Relaxed structures from a DFT study of these cases:
- a 2-atom Rh cluster on Mo(110), with half a layer of O in threefold hollows (2×1)
- a single Rh adatom on Mo(110), with half a layer of O in threefold hollows (2×1)
- a 3-atom Rh cluster on Mo(110), with half a layer of O in threefold hollows (2×1)

They can include metastable forms and reference structures, such as a clean host or a free molecule. Learned potentials proposed many of the starting structures, and made any amorphous part.

A slab (Mo64O8Rh), relaxed in r2SCAN+rVV10 with the first 32 atoms held:
73
Lattice="10.8912 0 0 -3.6304 10.2683 0 0 0 26.3" pbc="T T F"
Mo 0.908 1.284 2
Mo 3.63 1.284 2
Mo 6.353 1.284 2
Mo 9.076 1.284 2
Mo 0 3.851 2
Mo 2.723 3.851 2
Mo 5.446 3.851 2
Mo 8.168 3.851 2
Mo -0.908 6.418 2
Mo 1.815 6.418 2
Mo 4.538 6.418 2
Mo 7.261 6.418 2
Mo -1.815 8.985 2
Mo 0.908 8.985 2
Mo 3.63 8.985 2
Mo 6.353 8.985 2
Mo 0 0 4.223
Mo 2.723 0 4.223
Mo 5.446 0 4.223
Mo 8.168 0 4.223
Mo -0.908 2.567 4.223
Mo 1.815 2.567 4.223
Mo 4.538 2.567 4.223
Mo 7.261 2.567 4.223
Mo -1.815 5.134 4.223
Mo 0.908 5.134 4.223
Mo 3.63 5.134 4.223
Mo 6.353 5.134 4.223
Mo -2.723 7.701 4.223
Mo 0 7.701 4.223
Mo 2.723 7.701 4.223
Mo 5.446 7.701 4.223
Mo 3.617 1.3 6.418
Mo 9.064 1.298 6.444
Mo 2.695 3.86 6.413
Mo 8.138 3.868 6.446
Mo 1.797 6.433 6.422
Mo 0.894 9.004 6.423
Mo 6.337 8.986 6.441
Mo 0.895 1.295 6.483
Mo 6.352 1.285 6.483
Mo 5.43 3.844 6.459
Mo -0.017 3.866 6.482
Mo -0.919 6.437 6.496
Mo 4.536 6.417 6.491
Mo 7.248 6.433 6.478
Mo -1.801 9.017 6.453
Mo 3.628 8.987 6.477
Mo 5.353 0.072 8.625
Mo 10.808 0.051 8.639
Mo 4.411 2.64 8.606
Mo 9.86 2.699 8.637
Mo 3.5 5.201 8.607
Mo 2.635 7.787 8.619
Mo 2.755 0.001 8.679
Mo 1.824 2.543 8.689
Mo 7.266 2.521 8.701
Mo 6.322 5.043 8.738
Mo 0.903 5.113 8.686
Mo 8.963 5.196 8.703
Mo 0.028 7.687 8.687
Mo -2.768 7.865 8.667
Mo 4.574 10.212 8.698
Mo 5.486 7.625 8.751
O 1.294 0.925 9.806
O 6.76 0.888 9.807
O 5.798 3.413 9.826
O 0.408 3.489 9.818
O 4.82 5.964 9.846
O -0.47 6.072 9.836
O 4.049 8.599 9.827
O -1.295 8.694 9.85
Rh 7.434 6.519 10.478

A slab (Mo64O8Rh), relaxed in RPBE with the first 32 atoms held:
73
Lattice="10.8912 0 0 -3.6304 10.2683 0 0 0 26.3" pbc="T T F"
Mo 0.908 1.284 2
Mo 3.63 1.284 2
Mo 6.353 1.284 2
Mo 9.076 1.284 2
Mo 0 3.851 2
Mo 2.723 3.851 2
Mo 5.446 3.851 2
Mo 8.168 3.851 2
Mo -0.908 6.418 2
Mo 1.815 6.418 2
Mo 4.538 6.418 2
Mo 7.261 6.418 2
Mo -1.815 8.985 2
Mo 0.908 8.985 2
Mo 3.63 8.985 2
Mo 6.353 8.985 2
Mo 0 0 4.223
Mo 2.723 0 4.223
Mo 5.446 0 4.223
Mo 8.168 0 4.223
Mo -0.908 2.567 4.223
Mo 1.815 2.567 4.223
Mo 4.538 2.567 4.223
Mo 7.261 2.567 4.223
Mo -1.815 5.134 4.223
Mo 0.908 5.134 4.223
Mo 3.63 5.134 4.223
Mo 6.353 5.134 4.223
Mo -2.723 7.701 4.223
Mo 0 7.701 4.223
Mo 2.723 7.701 4.223
Mo 5.446 7.701 4.223
Mo 2.692 3.859 6.448
Mo 0.894 1.292 6.525
Mo 3.614 1.301 6.455
Mo 6.351 1.285 6.526
Mo 9.059 1.299 6.483
Mo 5.43 3.846 6.502
Mo -0.02 3.865 6.525
Mo 8.135 3.87 6.493
Mo -0.92 6.436 6.543
Mo 1.793 6.434 6.459
Mo 4.535 6.416 6.533
Mo 7.246 6.433 6.529
Mo -1.803 9.012 6.495
Mo 0.892 9.005 6.461
Mo 3.629 8.985 6.522
Mo 6.335 8.985 6.488
Mo 5.35 0.08 8.697
Mo 10.801 0.062 8.713
Mo 4.408 2.649 8.678
Mo 9.854 2.695 8.71
Mo 3.492 5.202 8.673
Mo 2.633 7.796 8.693
Mo 2.743 0.003 8.752
Mo 1.809 2.547 8.762
Mo 7.253 2.532 8.779
Mo 0.895 5.117 8.76
Mo 6.311 5.059 8.825
Mo 8.963 5.211 8.795
Mo 5.474 7.638 8.834
Mo 0.022 7.695 8.763
Mo -2.775 7.859 8.754
Mo 4.561 10.222 8.776
O 1.296 0.926 9.918
O 6.758 0.895 9.92
O 5.789 3.415 9.941
O 0.404 3.49 9.928
O 4.046 8.607 9.947
O 4.79 5.961 9.955
O -0.454 6.078 9.954
O -1.282 8.701 9.965
Rh 7.426 6.532 10.622

A slab (Mo64O8Rh), relaxed in PBEsol with the first 32 atoms held:
73
Lattice="10.8912 0 0 -3.6304 10.2683 0 0 0 26.3" pbc="T T F"
Mo 0.908 1.284 2
Mo 3.63 1.284 2
Mo 6.353 1.284 2
Mo 9.076 1.284 2
Mo 0 3.851 2
Mo 2.723 3.851 2
Mo 5.446 3.851 2
Mo 8.168 3.851 2
Mo -0.908 6.418 2
Mo 1.815 6.418 2
Mo 4.538 6.418 2
Mo 7.261 6.418 2
Mo -1.815 8.985 2
Mo 0.908 8.985 2
Mo 3.63 8.985 2
Mo 6.353 8.985 2
Mo 0 0 4.223
Mo 2.723 0 4.223
Mo 5.446 0 4.223
Mo 8.168 0 4.223
Mo -0.908 2.567 4.223
Mo 1.815 2.567 4.223
Mo 4.538 2.567 4.223
Mo 7.261 2.567 4.223
Mo -1.815 5.134 4.223
Mo 0.908 5.134 4.223
Mo 3.63 5.134 4.223
Mo 6.353 5.134 4.223
Mo -2.723 7.701 4.223
Mo 0 7.701 4.223
Mo 2.723 7.701 4.223
Mo 5.446 7.701 4.223
Mo 3.614 1.301 6.396
Mo 9.062 1.299 6.423
Mo 5.426 3.842 6.433
Mo 2.692 3.862 6.394
Mo 8.135 3.869 6.426
Mo 1.794 6.434 6.403
Mo -1.802 9.021 6.427
Mo 0.894 9.006 6.403
Mo 6.337 8.985 6.426
Mo 0.891 1.299 6.458
Mo 6.349 1.284 6.458
Mo -0.022 3.869 6.457
Mo -0.921 6.441 6.472
Mo 4.532 6.418 6.469
Mo 7.247 6.436 6.462
Mo 3.628 8.986 6.452
Mo 2.746 0.017 8.63
Mo 5.36 0.078 8.582
Mo 10.811 0.073 8.599
Mo 1.808 2.555 8.642
Mo 4.41 2.64 8.564
Mo 9.86 2.709 8.595
Mo 0.883 5.12 8.639
Mo 3.494 5.204 8.567
Mo 0.022 7.697 8.642
Mo 2.642 7.793 8.577
Mo -2.746 7.896 8.63
Mo 4.563 10.215 8.649
Mo 7.252 2.522 8.653
Mo 6.291 5.03 8.683
Mo 8.954 5.216 8.658
Mo 5.482 7.625 8.713
O 1.308 0.933 9.763
O 6.772 0.885 9.762
O 5.798 3.4 9.784
O 0.409 3.493 9.773
O 4.829 5.956 9.805
O -0.471 6.077 9.788
O 4.059 8.594 9.781
O -1.276 8.707 9.808
Rh 7.397 6.538 10.396

A slab (Mo64O8Rh2), relaxed in r2SCAN+rVV10 with the first 32 atoms held:
74
Lattice="10.8912 0 0 -3.6304 10.2683 0 0 0 26.3" pbc="T T F"
Mo 0.908 1.284 2
Mo 3.63 1.284 2
Mo 6.353 1.284 2
Mo 9.076 1.284 2
Mo 0 3.851 2
Mo 2.723 3.851 2
Mo 5.446 3.851 2
Mo 8.168 3.851 2
Mo -0.908 6.418 2
Mo 1.815 6.418 2
Mo 4.538 6.418 2
Mo 7.261 6.418 2
Mo -1.815 8.985 2
Mo 0.908 8.985 2
Mo 3.63 8.985 2
Mo 6.353 8.985 2
Mo 0 0 4.223
Mo 2.723 0 4.223
Mo 5.446 0 4.223
Mo 8.168 0 4.223
Mo -0.908 2.567 4.223
Mo 1.815 2.567 4.223
Mo 4.538 2.567 4.223
Mo 7.261 2.567 4.223
Mo -1.815 5.134 4.223
Mo 0.908 5.134 4.223
Mo 3.63 5.134 4.223
Mo 6.353 5.134 4.223
Mo -2.723 7.701 4.223
Mo 0 7.701 4.223
Mo 2.723 7.701 4.223
Mo 5.446 7.701 4.223
Mo 3.625 1.284 6.44
Mo 6.365 1.302 6.444
Mo 9.084 1.297 6.447
Mo -0.037 3.834 6.434
Mo 5.422 3.836 6.45
Mo 2.699 3.855 6.432
Mo -0.94 6.426 6.42
Mo 7.255 6.415 6.436
Mo 0.916 1.266 6.47
Mo 8.143 3.875 6.452
Mo 1.803 6.409 6.468
Mo 4.546 6.423 6.519
Mo -1.803 8.998 6.45
Mo 0.902 9.003 6.463
Mo 3.659 9.006 6.455
Mo 6.382 8.958 6.459
Mo 4.446 2.629 8.627
Mo 9.951 2.612 8.609
Mo 0.803 5.07 8.598
Mo 8.974 5.158 8.632
Mo 0.071 7.595 8.633
Mo 4.612 10.199 8.638
Mo -0.004 0.046 8.675
Mo 2.872 0.01 8.692
Mo 5.448 0.116 8.665
Mo 7.274 2.501 8.714
Mo 1.794 2.598 8.665
Mo 6.131 4.987 8.654
Mo 3.46 5.23 8.717
Mo 2.709 7.841 8.668
Mo -2.55 7.856 8.684
Mo 5.687 7.562 8.864
O 7.348 6.419 9.643
O 0.401 1.693 9.808
O 8.685 3.533 9.832
O 4.242 8.536 9.787
O 6.907 0.854 9.854
O 5.836 3.373 9.863
O 4.849 5.944 9.912
O -2.2 9.45 9.854
Rh 1.674 6.272 10.456
Rh 0.953 8.964 10.463

A slab (Mo64O8Rh2), relaxed in RPBE with the first 32 atoms held:
74
Lattice="10.8912 0 0 -3.6304 10.2683 0 0 0 26.3" pbc="T T F"
Mo 0.908 1.284 2
Mo 3.63 1.284 2
Mo 6.353 1.284 2
Mo 9.076 1.284 2
Mo 0 3.851 2
Mo 2.723 3.851 2
Mo 5.446 3.851 2
Mo 8.168 3.851 2
Mo -0.908 6.418 2
Mo 1.815 6.418 2
Mo 4.538 6.418 2
Mo 7.261 6.418 2
Mo -1.815 8.985 2
Mo 0.908 8.985 2
Mo 3.63 8.985 2
Mo 6.353 8.985 2
Mo 0 0 4.223
Mo 2.723 0 4.223
Mo 5.446 0 4.223
Mo 8.168 0 4.223
Mo -0.908 2.567 4.223
Mo 1.815 2.567 4.223
Mo 4.538 2.567 4.223
Mo 7.261 2.567 4.223
Mo -1.815 5.134 4.223
Mo 0.908 5.134 4.223
Mo 3.63 5.134 4.223
Mo 6.353 5.134 4.223
Mo -2.723 7.701 4.223
Mo 0 7.701 4.223
Mo 2.723 7.701 4.223
Mo 5.446 7.701 4.223
Mo 0.925 1.264 6.503
Mo 3.617 1.29 6.489
Mo 6.354 1.315 6.485
Mo 9.072 1.3 6.48
Mo -0.009 3.818 6.462
Mo 2.721 3.86 6.47
Mo 5.431 3.863 6.516
Mo 8.154 3.863 6.494
Mo -0.938 6.419 6.455
Mo 1.793 6.415 6.519
Mo 4.527 6.431 6.537
Mo 7.267 6.411 6.495
Mo -1.827 8.989 6.503
Mo 0.885 9.004 6.528
Mo 3.638 9.02 6.513
Mo 6.37 8.981 6.476
Mo 9.982 2.548 8.657
Mo 1.812 2.583 8.733
Mo 4.476 2.701 8.694
Mo 0.855 5.063 8.653
Mo 9.072 5.079 8.734
Mo -0.007 7.57 8.714
Mo 5.407 7.72 8.729
Mo 4.539 10.261 8.733
Mo 7.227 10.252 8.732
Mo 5.396 0.188 8.751
Mo 7.269 2.561 8.799
Mo 6.286 5.164 8.783
Mo 3.523 5.298 8.807
Mo 8.136 7.656 8.826
Mo 2.641 7.878 8.798
Mo -0.839 10.204 8.765
O 0.438 1.642 9.903
O -2.278 9.299 9.938
O 6.859 0.933 9.984
O 5.835 3.493 9.957
O 8.758 3.455 9.957
O 4.953 6.117 9.985
O 7.772 6.058 9.979
O 4.11 8.658 9.968
Rh 1.641 6.266 10.59
Rh 0.874 8.991 10.57

A slab (Mo64O8Rh2), relaxed in PBEsol with the first 32 atoms held:
74
Lattice="10.8912 0 0 -3.6304 10.2683 0 0 0 26.3" pbc="T T F"
Mo 0.908 1.284 2
Mo 3.63 1.284 2
Mo 6.353 1.284 2
Mo 9.076 1.284 2
Mo 0 3.851 2
Mo 2.723 3.851 2
Mo 5.446 3.851 2
Mo 8.168 3.851 2
Mo -0.908 6.418 2
Mo 1.815 6.418 2
Mo 4.538 6.418 2
Mo 7.261 6.418 2
Mo -1.815 8.985 2
Mo 0.908 8.985 2
Mo 3.63 8.985 2
Mo 6.353 8.985 2
Mo 0 0 4.223
Mo 2.723 0 4.223
Mo 5.446 0 4.223
Mo 8.168 0 4.223
Mo -0.908 2.567 4.223
Mo 1.815 2.567 4.223
Mo 4.538 2.567 4.223
Mo 7.261 2.567 4.223
Mo -1.815 5.134 4.223
Mo 0.908 5.134 4.223
Mo 3.63 5.134 4.223
Mo 6.353 5.134 4.223
Mo -2.723 7.701 4.223
Mo 0 7.701 4.223
Mo 2.723 7.701 4.223
Mo 5.446 7.701 4.223
Mo 0.918 1.267 6.448
Mo 3.626 1.285 6.418
Mo 6.366 1.305 6.418
Mo 9.083 1.298 6.426
Mo -0.039 3.833 6.412
Mo 5.42 3.838 6.424
Mo 2.698 3.854 6.413
Mo 8.141 3.875 6.428
Mo -0.94 6.422 6.397
Mo 7.256 6.415 6.41
Mo -1.802 8.998 6.427
Mo 0.904 9.004 6.448
Mo 3.658 9.009 6.429
Mo 6.384 8.959 6.437
Mo 1.801 6.408 6.453
Mo 4.544 6.426 6.503
Mo 0.006 0.046 8.634
Mo 5.46 0.145 8.62
Mo 1.791 2.585 8.622
Mo 4.442 2.635 8.585
Mo 9.951 2.607 8.57
Mo 0.793 5.047 8.562
Mo 6.127 4.986 8.616
Mo 8.953 5.151 8.587
Mo 0.065 7.569 8.587
Mo -2.539 7.861 8.641
Mo 2.716 7.871 8.632
Mo 4.602 10.201 8.595
Mo -0.76 10.267 8.643
Mo 7.261 2.512 8.665
Mo 3.441 5.238 8.679
Mo 5.674 7.569 8.81
O 7.34 6.42 9.572
O 6.923 0.864 9.813
O 0.399 1.69 9.761
O 5.833 3.378 9.818
O 8.685 3.525 9.783
O 4.254 8.546 9.75
O -2.204 9.456 9.809
O 4.849 5.952 9.855
Rh 1.652 6.307 10.386
Rh 0.944 8.974 10.391

A slab (Mo64O8Rh3), relaxed in r2SCAN+rVV10 with the first 32 atoms held:
75
Lattice="10.8912 0 0 -3.6304 10.2683 0 0 0 26.3" pbc="T T F"
Mo 0.908 1.284 2
Mo 3.63 1.284 2
Mo 6.353 1.284 2
Mo 9.076 1.284 2
Mo 0 3.851 2
Mo 2.723 3.851 2
Mo 5.446 3.851 2
Mo 8.168 3.851 2
Mo -0.908 6.418 2
Mo 1.815 6.418 2
Mo 4.538 6.418 2
Mo 7.261 6.418 2
Mo -1.815 8.985 2
Mo 0.908 8.985 2
Mo 3.63 8.985 2
Mo 6.353 8.985 2
Mo 0 0 4.223
Mo 2.723 0 4.223
Mo 5.446 0 4.223
Mo 8.168 0 4.223
Mo -0.908 2.567 4.223
Mo 1.815 2.567 4.223
Mo 4.538 2.567 4.223
Mo 7.261 2.567 4.223
Mo -1.815 5.134 4.223
Mo 0.908 5.134 4.223
Mo 3.63 5.134 4.223
Mo 6.353 5.134 4.223
Mo -2.723 7.701 4.223
Mo 0 7.701 4.223
Mo 2.723 7.701 4.223
Mo 5.446 7.701 4.223
Mo 9.081 1.285 6.396
Mo 8.168 3.851 6.394
Mo 7.255 6.416 6.396
Mo 6.353 8.985 6.406
Mo 0.913 1.258 6.494
Mo 3.632 1.284 6.494
Mo 6.368 1.314 6.464
Mo -0.011 3.821 6.457
Mo 2.723 3.851 6.457
Mo 5.457 3.881 6.457
Mo -0.922 6.387 6.464
Mo 1.814 6.417 6.494
Mo 4.532 6.443 6.494
Mo -1.825 8.956 6.463
Mo 0.908 8.985 6.487
Mo 3.64 9.014 6.463
Mo 7.321 2.534 8.638
Mo 9.941 2.592 8.644
Mo 6.396 5.109 8.644
Mo 9.016 5.167 8.638
Mo 8.115 7.724 8.641
Mo 4.592 10.246 8.641
Mo 10.855 0.045 8.652
Mo 5.432 0.106 8.709
Mo 1.888 2.511 8.713
Mo 4.519 2.72 8.681
Mo 0.927 4.981 8.681
Mo 3.557 5.19 8.713
Mo 0.013 7.595 8.709
Mo 5.482 7.656 8.652
Mo 2.686 7.862 8.753
Mo -0.871 10.107 8.753
O 6.896 0.953 9.832
O 0.434 1.665 9.825
O 5.981 3.519 9.826
O -0.535 4.183 9.826
O 5.011 6.036 9.825
O -1.45 6.748 9.832
O 4.186 8.658 9.851
O -2.371 9.312 9.851
Rh 3.688 1.342 10.482
Rh 1.757 6.359 10.482
Rh 0.908 8.985 10.553

A slab (Mo64O8Rh3), relaxed in r2SCAN+rVV10 with the first 32 atoms held:
75
Lattice="10.8912 0 0 -3.6304 10.2683 0 0 0 26.3" pbc="T T F"
Mo 0.908 1.284 2
Mo 3.63 1.284 2
Mo 6.353 1.284 2
Mo 9.076 1.284 2
Mo 0 3.851 2
Mo 2.723 3.851 2
Mo 5.446 3.851 2
Mo 8.168 3.851 2
Mo -0.908 6.418 2
Mo 1.815 6.418 2
Mo 4.538 6.418 2
Mo 7.261 6.418 2
Mo -1.815 8.985 2
Mo 0.908 8.985 2
Mo 3.63 8.985 2
Mo 6.353 8.985 2
Mo 0 0 4.223
Mo 2.723 0 4.223
Mo 5.446 0 4.223
Mo 8.168 0 4.223
Mo -0.908 2.567 4.223
Mo 1.815 2.567 4.223
Mo 4.538 2.567 4.223
Mo 7.261 2.567 4.223
Mo -1.815 5.134 4.223
Mo 0.908 5.134 4.223
Mo 3.63 5.134 4.223
Mo 6.353 5.134 4.223
Mo -2.723 7.701 4.223
Mo 0 7.701 4.223
Mo 2.723 7.701 4.223
Mo 5.446 7.701 4.223
Mo 0.888 1.274 6.422
Mo 9.087 1.281 6.449
Mo 8.188 3.844 6.421
Mo -0.902 6.381 6.435
Mo 7.253 6.433 6.429
Mo 4.527 6.46 6.447
Mo -1.817 8.943 6.431
Mo 6.334 9.004 6.449
Mo 3.614 1.277 6.484
Mo 6.352 1.315 6.469
Mo -0.001 3.843 6.463
Mo 2.702 3.872 6.487
Mo 5.455 3.896 6.46
Mo 1.798 6.429 6.45
Mo 0.906 8.987 6.477
Mo 3.609 9.011 6.484
Mo 7.243 2.62 8.636
Mo 6.35 5.138 8.649
Mo 9.035 5.091 8.638
Mo 8.142 7.664 8.559
Mo -0.96 10.17 8.626
Mo 8.113 0.04 8.693
Mo 1.831 2.396 8.653
Mo 4.483 2.764 8.694
Mo 0.974 5.084 8.685
Mo 3.573 5.364 8.667
Mo -0.048 7.593 8.686
Mo 5.444 7.719 8.721
Mo 2.656 7.843 8.695
Mo -3.606 10.21 8.656
Mo 5.389 0.261 8.765
Mo 9.979 2.528 8.762
O 5.924 3.547 9.846
O -0.443 4.167 9.823
O -1.482 6.699 9.808
O 6.924 8.593 9.84
O 9.596 0.915 9.853
O 6.845 1.058 9.886
O 5.033 6.086 9.868
O 4.049 8.663 9.877
Rh 2.705 3.865 10.433
Rh 3.49 1.282 10.489
Rh 0.788 8.99 10.455

A slab (Mo64O8Rh3), relaxed in RPBE with the first 32 atoms held:
75
Lattice="10.8912 0 0 -3.6304 10.2683 0 0 0 26.3" pbc="T T F"
Mo 0.908 1.284 2
Mo 3.63 1.284 2
Mo 6.353 1.284 2
Mo 9.076 1.284 2
Mo 0 3.851 2
Mo 2.723 3.851 2
Mo 5.446 3.851 2
Mo 8.168 3.851 2
Mo -0.908 6.418 2
Mo 1.815 6.418 2
Mo 4.538 6.418 2
Mo 7.261 6.418 2
Mo -1.815 8.985 2
Mo 0.908 8.985 2
Mo 3.63 8.985 2
Mo 6.353 8.985 2
Mo 0 0 4.223
Mo 2.723 0 4.223
Mo 5.446 0 4.223
Mo 8.168 0 4.223
Mo -0.908 2.567 4.223
Mo 1.815 2.567 4.223
Mo 4.538 2.567 4.223
Mo 7.261 2.567 4.223
Mo -1.815 5.134 4.223
Mo 0.908 5.134 4.223
Mo 3.63 5.134 4.223
Mo 6.353 5.134 4.223
Mo -2.723 7.701 4.223
Mo 0 7.701 4.223
Mo 2.723 7.701 4.223
Mo 5.446 7.701 4.223
Mo 9.081 1.284 6.43
Mo 8.168 3.85 6.426
Mo 7.256 6.417 6.43
Mo 6.353 8.985 6.439
Mo 0.913 1.261 6.537
Mo 3.633 1.284 6.544
Mo 6.367 1.309 6.506
Mo -0.011 3.823 6.498
Mo 2.723 3.85 6.501
Mo 5.457 3.877 6.498
Mo -0.922 6.391 6.506
Mo 1.813 6.417 6.544
Mo 4.532 6.44 6.537
Mo -1.822 8.959 6.509
Mo 0.908 8.985 6.54
Mo 3.637 9.01 6.509
Mo 10.856 0.044 8.721
Mo 7.319 2.534 8.705
Mo 9.942 2.595 8.711
Mo 6.395 5.106 8.711
Mo 9.018 5.166 8.705
Mo 5.481 7.656 8.721
Mo 8.115 7.728 8.709
Mo 4.592 10.241 8.709
Mo 5.434 0.112 8.804
Mo 1.881 2.505 8.799
Mo 4.52 2.714 8.76
Mo 0.926 4.985 8.76
Mo 3.565 5.194 8.799
Mo 0.012 7.587 8.804
Mo 2.689 7.851 8.846
Mo -0.873 10.117 8.847
O 6.922 0.957 9.942
O 0.412 1.665 9.937
O 5.997 3.519 9.933
O -0.552 4.181 9.933
O 5.033 6.036 9.937
O -1.477 6.743 9.942
O 4.207 8.658 9.962
O -2.391 9.311 9.962
Rh 3.668 1.372 10.625
Rh 1.777 6.328 10.625
Rh 0.907 8.985 10.685

A slab (Mo64O8Rh3), relaxed in PBEsol with the first 32 atoms held:
75
Lattice="10.8912 0 0 -3.6304 10.2683 0 0 0 26.3" pbc="T T F"
Mo 0.908 1.284 2
Mo 3.63 1.284 2
Mo 6.353 1.284 2
Mo 9.076 1.284 2
Mo 0 3.851 2
Mo 2.723 3.851 2
Mo 5.446 3.851 2
Mo 8.168 3.851 2
Mo -0.908 6.418 2
Mo 1.815 6.418 2
Mo 4.538 6.418 2
Mo 7.261 6.418 2
Mo -1.815 8.985 2
Mo 0.908 8.985 2
Mo 3.63 8.985 2
Mo 6.353 8.985 2
Mo 0 0 4.223
Mo 2.723 0 4.223
Mo 5.446 0 4.223
Mo 8.168 0 4.223
Mo -0.908 2.567 4.223
Mo 1.815 2.567 4.223
Mo 4.538 2.567 4.223
Mo 7.261 2.567 4.223
Mo -1.815 5.134 4.223
Mo 0.908 5.134 4.223
Mo 3.63 5.134 4.223
Mo 6.353 5.134 4.223
Mo -2.723 7.701 4.223
Mo 0 7.701 4.223
Mo 2.723 7.701 4.223
Mo 5.446 7.701 4.223
Mo 6.368 1.319 6.439
Mo 9.084 1.286 6.375
Mo -0.009 3.816 6.433
Mo 2.723 3.851 6.439
Mo 5.455 3.886 6.434
Mo 8.168 3.851 6.372
Mo -0.922 6.382 6.438
Mo 7.253 6.415 6.375
Mo -1.822 8.951 6.438
Mo 3.638 9.019 6.438
Mo 6.353 8.985 6.385
Mo 0.917 1.255 6.469
Mo 3.633 1.284 6.479
Mo 1.812 6.418 6.479
Mo 4.529 6.447 6.47
Mo 0.908 8.985 6.471
Mo 10.866 0.035 8.61
Mo 7.316 2.551 8.593
Mo 9.954 2.58 8.602
Mo 4.532 2.754 8.643
Mo 0.914 4.947 8.643
Mo 6.383 5.122 8.602
Mo 9.021 5.151 8.593
Mo 5.47 7.665 8.61
Mo 8.119 7.71 8.598
Mo 4.588 10.259 8.598
Mo 5.449 0.151 8.664
Mo 1.89 2.492 8.671
Mo 3.555 5.209 8.672
Mo -0.003 7.55 8.665
Mo 2.695 7.899 8.706
Mo -0.879 10.069 8.705
O 6.912 0.972 9.79
O 0.436 1.654 9.781
O 5.993 3.534 9.787
O -0.546 4.168 9.787
O 5.011 6.047 9.782
O -1.465 6.729 9.79
O 4.195 8.675 9.807
O -2.38 9.295 9.807
Rh 3.696 1.324 10.403
Rh 1.749 6.378 10.403
Rh 0.907 8.986 10.464
